Relaxed structures from a DFT study of these cases:
- a single Ru adatom on bare GaN(10-10)
- a 2-atom Ru cluster on bare GaN(10-10)
- a 3-atom Ru cluster on bare GaN(10-10)
- a 4-atom Ru cluster on bare GaN(10-10)
- a 5-atom Ru cluster on bare GaN(10-10)
- a 6-atom Ru cluster on bare GaN(10-10)

They can include metastable forms and reference structures, such as a clean host or a free molecule. Learned potentials proposed many of the starting structures, and made any amorphous part.

A slab (Ga48N48Ru6, net moment 2 μB), relaxed in PBEsol with the first 48 atoms held:
102
Lattice="10.8451 0 0 -4.9375 9.0948 0 0 0 27.6" pbc="T T F"
N 8.517 0.959 2
N 0.464 2.475 2
N 3.256 3.991 2
N 6.048 5.507 2
N -2.005 7.022 2
N 0.787 8.538 2
Ga 1.319 0.9 2.248
Ga 4.111 2.416 2.248
Ga 6.903 3.932 2.248
Ga -1.15 5.448 2.248
Ga 1.642 6.964 2.248
Ga 4.434 8.479 2.248
Ga 6.825 0.746 2.797
Ga -1.228 2.262 2.797
Ga 1.564 3.778 2.797
Ga 4.356 5.293 2.797
Ga -3.697 6.809 2.797
Ga -0.904 8.325 2.797
N 3.105 0.939 2.882
N 5.898 2.455 2.882
N -2.156 3.97 2.882
N 0.637 5.486 2.882
N 3.429 7.002 2.882
N -4.624 8.518 2.882
N 7.118 0.207 4.729
N -0.935 1.723 4.729
N 1.857 3.238 4.729
N 4.649 4.754 4.729
N -3.404 6.27 4.729
N -0.612 7.786 4.729
Ga -0.011 0.02 4.779
Ga 2.781 1.536 4.779
Ga 5.573 3.052 4.779
Ga -2.48 4.567 4.779
Ga 0.312 6.083 4.779
Ga 3.105 7.599 4.779
N 1.699 0.199 5.649
Ga 8.215 1.514 5.622
N 4.491 1.715 5.649
Ga 0.162 3.03 5.622
N 7.284 3.231 5.649
Ga 2.955 4.546 5.622
N -0.77 4.747 5.649
Ga 5.747 6.062 5.622
N 2.023 6.263 5.649
Ga -2.306 7.578 5.622
N 4.815 7.778 5.649
Ga 0.486 9.093 5.622
Ga 1.406 0.768 7.518
N 8.511 0.965 7.484
Ga 4.181 2.28 7.504
N 0.455 2.477 7.503
Ga 6.978 3.799 7.504
N 3.25 3.986 7.465
Ga -1.087 5.302 7.519
N 6.056 5.509 7.465
Ga 1.693 6.825 7.475
N -2.002 7.031 7.503
Ga 4.522 8.361 7.475
N 0.786 8.546 7.484
N 3.421 7.016 8.296
Ga 6.805 0.782 8.403
N 3.11 0.977 8.449
Ga 9.58 2.275 8.411
N 5.884 2.479 8.406
Ga 1.572 3.8 8.393
N 8.655 3.987 8.45
Ga 4.349 5.307 8.358
N 0.625 5.508 8.408
Ga 7.126 6.814 8.393
Ga -0.896 8.363 8.411
N -4.637 8.539 8.407
N 4.681 4.695 10.143
Ga 3.084 7.635 10.075
N 7.103 0.233 10.232
Ga 0.033 0.035 10.278
N 9.897 1.713 10.294
Ga 5.611 2.983 10.271
N 1.904 3.215 10.27
Ga 0.276 6.055 10.279
N 7.435 6.217 10.271
N -0.596 7.792 10.294
Ga 2.803 1.483 10.358
Ga -2.448 4.52 10.359
Ga 0.116 3.162 10.894
Ga -2.391 7.688 10.894
N 2.075 6.266 10.973
N 4.783 7.739 10.972
N 1.691 0.183 11.174
Ga 3.04 4.539 11.17
N -0.751 4.745 11.174
Ga 5.705 5.989 11.17
N 4.524 1.687 11.316
N 7.291 3.185 11.317
Ga 8.264 1.351 11.385
Ga 0.596 8.965 11.386
Ru 2.176 6.974 12.78
Ru 4.135 8.038 12.779
Ru 4.433 2.832 12.938
Ru 6.374 3.889 12.935
Ru 3.295 4.911 13.579
Ru 5.252 5.969 13.578

A slab (Ga48N48Ru6, net moment 2 μB), relaxed in rev-vdW-DF2 with the first 48 atoms held:
102
Lattice="10.8451 0 0 -4.9375 9.0948 0 0 0 27.6" pbc="T T F"
N 8.517 0.959 2
N 0.464 2.475 2
N 3.256 3.991 2
N 6.048 5.507 2
N -2.005 7.022 2
N 0.787 8.538 2
Ga 1.319 0.9 2.248
Ga 4.111 2.416 2.248
Ga 6.903 3.932 2.248
Ga -1.15 5.448 2.248
Ga 1.642 6.964 2.248
Ga 4.434 8.479 2.248
Ga 6.825 0.746 2.797
Ga -1.228 2.262 2.797
Ga 1.564 3.778 2.797
Ga 4.356 5.293 2.797
Ga -3.697 6.809 2.797
Ga -0.904 8.325 2.797
N 3.105 0.939 2.882
N 5.898 2.455 2.882
N -2.156 3.97 2.882
N 0.637 5.486 2.882
N 3.429 7.002 2.882
N -4.624 8.518 2.882
N 7.118 0.207 4.729
N -0.935 1.723 4.729
N 1.857 3.238 4.729
N 4.649 4.754 4.729
N -3.404 6.27 4.729
N -0.612 7.786 4.729
Ga -0.011 0.02 4.779
Ga 2.781 1.536 4.779
Ga 5.573 3.052 4.779
Ga -2.48 4.567 4.779
Ga 0.312 6.083 4.779
Ga 3.105 7.599 4.779
N 1.699 0.199 5.649
Ga 8.215 1.514 5.622
N 4.491 1.715 5.649
Ga 0.162 3.03 5.622
N 7.284 3.231 5.649
Ga 2.955 4.546 5.622
N -0.77 4.747 5.649
Ga 5.747 6.062 5.622
N 2.023 6.263 5.649
Ga -2.306 7.578 5.622
N 4.815 7.778 5.649
Ga 0.486 9.093 5.622
Ga 1.407 0.765 7.537
N 8.511 0.965 7.499
Ga 4.182 2.276 7.522
N 0.454 2.478 7.517
Ga 6.982 3.796 7.522
N 3.25 3.987 7.481
Ga -1.085 5.3 7.537
N 6.055 5.509 7.481
Ga 1.695 6.821 7.493
N -2.003 7.032 7.517
Ga 4.525 8.357 7.493
N 0.786 8.546 7.499
N 3.422 7.014 8.332
Ga 6.809 0.775 8.44
Ga 9.583 2.271 8.445
N 5.885 2.478 8.436
Ga 1.573 3.795 8.427
Ga 4.353 5.3 8.397
N 0.625 5.508 8.445
Ga 7.129 6.811 8.427
Ga -0.894 8.359 8.445
N -4.637 8.54 8.445
N 3.108 0.976 8.486
N 8.657 3.989 8.486
Ga 3.087 7.632 10.122
N 4.682 4.693 10.2
Ga 0.032 0.032 10.329
N 7.103 0.234 10.284
N 9.895 1.715 10.34
Ga 5.615 2.975 10.31
N 1.903 3.218 10.318
Ga 0.279 6.054 10.329
N 7.433 6.22 10.318
N -0.597 7.794 10.34
Ga 2.804 1.482 10.41
Ga -2.447 4.519 10.41
Ga 0.118 3.155 10.982
N 2.076 6.271 11.046
Ga -2.387 7.682 10.982
N 4.779 7.738 11.047
Ga 3.038 4.538 11.243
Ga 5.708 5.988 11.243
N 1.688 0.188 11.252
N -0.753 4.75 11.253
N 4.527 1.693 11.379
N 7.283 3.189 11.38
Ga 8.268 1.347 11.468
Ga 0.597 8.958 11.468
Ru 2.16 6.987 12.871
Ru 4.132 8.058 12.871
Ru 4.437 2.808 13.035
Ru 6.397 3.872 13.035
Ru 3.293 4.897 13.678
Ru 5.267 5.969 13.678

A slab (Ga48N48Ru6, net moment 2 μB), relaxed in PBEsol with the first 48 atoms held:
102
Lattice="10.8451 0 0 -4.9375 9.0948 0 0 0 27.6" pbc="T T F"
N 8.517 0.959 2
N 0.464 2.475 2
N 3.256 3.991 2
N 6.048 5.507 2
N -2.005 7.022 2
N 0.787 8.538 2
Ga 1.319 0.9 2.248
Ga 4.111 2.416 2.248
Ga 6.903 3.932 2.248
Ga -1.15 5.448 2.248
Ga 1.642 6.964 2.248
Ga 4.434 8.479 2.248
Ga 6.825 0.746 2.797
Ga -1.228 2.262 2.797
Ga 1.564 3.778 2.797
Ga 4.356 5.293 2.797
Ga -3.697 6.809 2.797
Ga -0.904 8.325 2.797
N 3.105 0.939 2.882
N 5.898 2.455 2.882
N -2.156 3.97 2.882
N 0.637 5.486 2.882
N 3.429 7.002 2.882
N -4.624 8.518 2.882
N 7.118 0.207 4.729
N -0.935 1.723 4.729
N 1.857 3.238 4.729
N 4.649 4.754 4.729
N -3.404 6.27 4.729
N -0.612 7.786 4.729
Ga -0.011 0.02 4.779
Ga 2.781 1.536 4.779
Ga 5.573 3.052 4.779
Ga -2.48 4.567 4.779
Ga 0.312 6.083 4.779
Ga 3.105 7.599 4.779
N 1.699 0.199 5.649
Ga 8.215 1.514 5.622
N 4.491 1.715 5.649
Ga 0.162 3.03 5.622
N 7.284 3.231 5.649
Ga 2.955 4.546 5.622
N -0.77 4.747 5.649
Ga 5.747 6.062 5.622
N 2.023 6.263 5.649
Ga -2.306 7.578 5.622
N 4.815 7.778 5.649
Ga 0.486 9.093 5.622
Ga 1.397 0.764 7.512
N 8.504 0.961 7.497
Ga 4.19 2.278 7.509
N 0.454 2.466 7.456
Ga 6.972 3.778 7.526
N 3.268 3.992 7.453
Ga -1.098 5.315 7.481
N 6.052 5.506 7.494
Ga 1.728 6.841 7.484
N -2.005 7.035 7.487
Ga 4.513 8.347 7.519
N 0.789 8.541 7.483
Ga 1.548 3.807 8.32
N 0.615 5.516 8.335
Ga 6.791 0.752 8.425
N 3.103 0.953 8.424
Ga -1.227 2.285 8.384
N 5.87 2.467 8.448
N -2.161 4.004 8.429
Ga 4.334 5.298 8.386
Ga -3.702 6.838 8.373
N 3.411 7.019 8.418
Ga -0.898 8.357 8.4
N -4.623 8.548 8.444
N 1.882 3.216 10.082
N -0.916 1.697 10.248
N 4.674 4.704 10.241
Ga 0.307 6.074 10.155
N 7.093 0.18 10.296
Ga 2.844 1.524 10.293
Ga 8.351 4.519 10.319
N -3.378 6.266 10.297
Ga 3.135 7.606 10.3
N -0.605 7.786 10.261
Ga 5.887 9.076 10.349
Ga 5.61 2.983 10.369
Ga 8.149 1.629 10.895
Ga 5.654 6.173 10.89
N 2.024 6.175 11.028
Ga -2.341 7.707 11.012
Ga 0.267 2.981 11.134
Ga 2.94 4.467 11.137
N -0.701 4.687 11.086
N 7.304 3.223 11.185
N 4.807 7.76 11.174
N 1.685 0.241 11.304
N 4.511 1.699 11.357
Ga 0.558 8.938 11.528
Ru 3.452 2.736 12.791
Ru 1.471 1.72 12.851
Ru -0.429 5.197 12.93
Ru 1.468 6.419 12.882
Ru 2.562 4.621 14.013
Ru 0.582 3.522 14.107

A slab (Ga48N48Ru6, net moment 2 μB), relaxed in rev-vdW-DF2 with the first 48 atoms held:
102
Lattice="10.8451 0 0 -4.9375 9.0948 0 0 0 27.6" pbc="T T F"
N 8.517 0.959 2
N 0.464 2.475 2
N 3.256 3.991 2
N 6.048 5.507 2
N -2.005 7.022 2
N 0.787 8.538 2
Ga 1.319 0.9 2.248
Ga 4.111 2.416 2.248
Ga 6.903 3.932 2.248
Ga -1.15 5.448 2.248
Ga 1.642 6.964 2.248
Ga 4.434 8.479 2.248
Ga 6.825 0.746 2.797
Ga -1.228 2.262 2.797
Ga 1.564 3.778 2.797
Ga 4.356 5.293 2.797
Ga -3.697 6.809 2.797
Ga -0.904 8.325 2.797
N 3.105 0.939 2.882
N 5.898 2.455 2.882
N -2.156 3.97 2.882
N 0.637 5.486 2.882
N 3.429 7.002 2.882
N -4.624 8.518 2.882
N 7.118 0.207 4.729
N -0.935 1.723 4.729
N 1.857 3.238 4.729
N 4.649 4.754 4.729
N -3.404 6.27 4.729
N -0.612 7.786 4.729
Ga -0.011 0.02 4.779
Ga 2.781 1.536 4.779
Ga 5.573 3.052 4.779
Ga -2.48 4.567 4.779
Ga 0.312 6.083 4.779
Ga 3.105 7.599 4.779
N 1.699 0.199 5.649
Ga 8.215 1.514 5.622
N 4.491 1.715 5.649
Ga 0.162 3.03 5.622
N 7.284 3.231 5.649
Ga 2.955 4.546 5.622
N -0.77 4.747 5.649
Ga 5.747 6.062 5.622
N 2.023 6.263 5.649
Ga -2.306 7.578 5.622
N 4.815 7.778 5.649
Ga 0.486 9.093 5.622
Ga 1.398 0.759 7.529
N 8.502 0.962 7.511
Ga 4.194 2.275 7.527
N 0.453 2.466 7.47
Ga 6.974 3.776 7.545
N 3.268 3.993 7.468
Ga -1.096 5.311 7.5
N 6.052 5.508 7.508
Ga 1.73 6.839 7.502
N -2.005 7.035 7.502
Ga 4.513 8.344 7.538
N 0.787 8.542 7.498
Ga -1.227 2.281 8.415
Ga 1.552 3.799 8.355
Ga 4.338 5.296 8.417
N 0.617 5.514 8.372
Ga -3.699 6.835 8.409
Ga -0.897 8.35 8.438
Ga 6.793 0.749 8.46
N 3.103 0.952 8.456
N 5.871 2.468 8.486
N -2.161 4.005 8.468
N 3.41 7.02 8.457
N -4.624 8.547 8.48
N 1.882 3.211 10.13
Ga 0.31 6.074 10.201
N 7.088 0.182 10.343
Ga 2.849 1.513 10.336
N -0.917 1.698 10.29
N 4.672 4.708 10.285
N -3.379 6.268 10.344
N -0.603 7.79 10.313
Ga 5.61 2.981 10.422
Ga 8.352 4.519 10.372
Ga 3.133 7.605 10.354
Ga 5.891 9.073 10.401
Ga 8.153 1.621 10.98
Ga 5.657 6.167 10.979
N 2.018 6.178 11.113
Ga -2.33 7.691 11.118
Ga 0.265 2.977 11.195
Ga 2.94 4.467 11.196
N -0.699 4.694 11.159
N 7.302 3.227 11.263
N 4.803 7.765 11.252
N 1.687 0.246 11.376
N 4.496 1.715 11.431
Ga 0.558 8.947 11.618
Ru 1.452 1.724 12.943
Ru 3.437 2.767 12.891
Ru -0.47 5.208 13.02
Ru 1.453 6.433 12.978
Ru 0.536 3.525 14.228
Ru 2.536 4.638 14.152
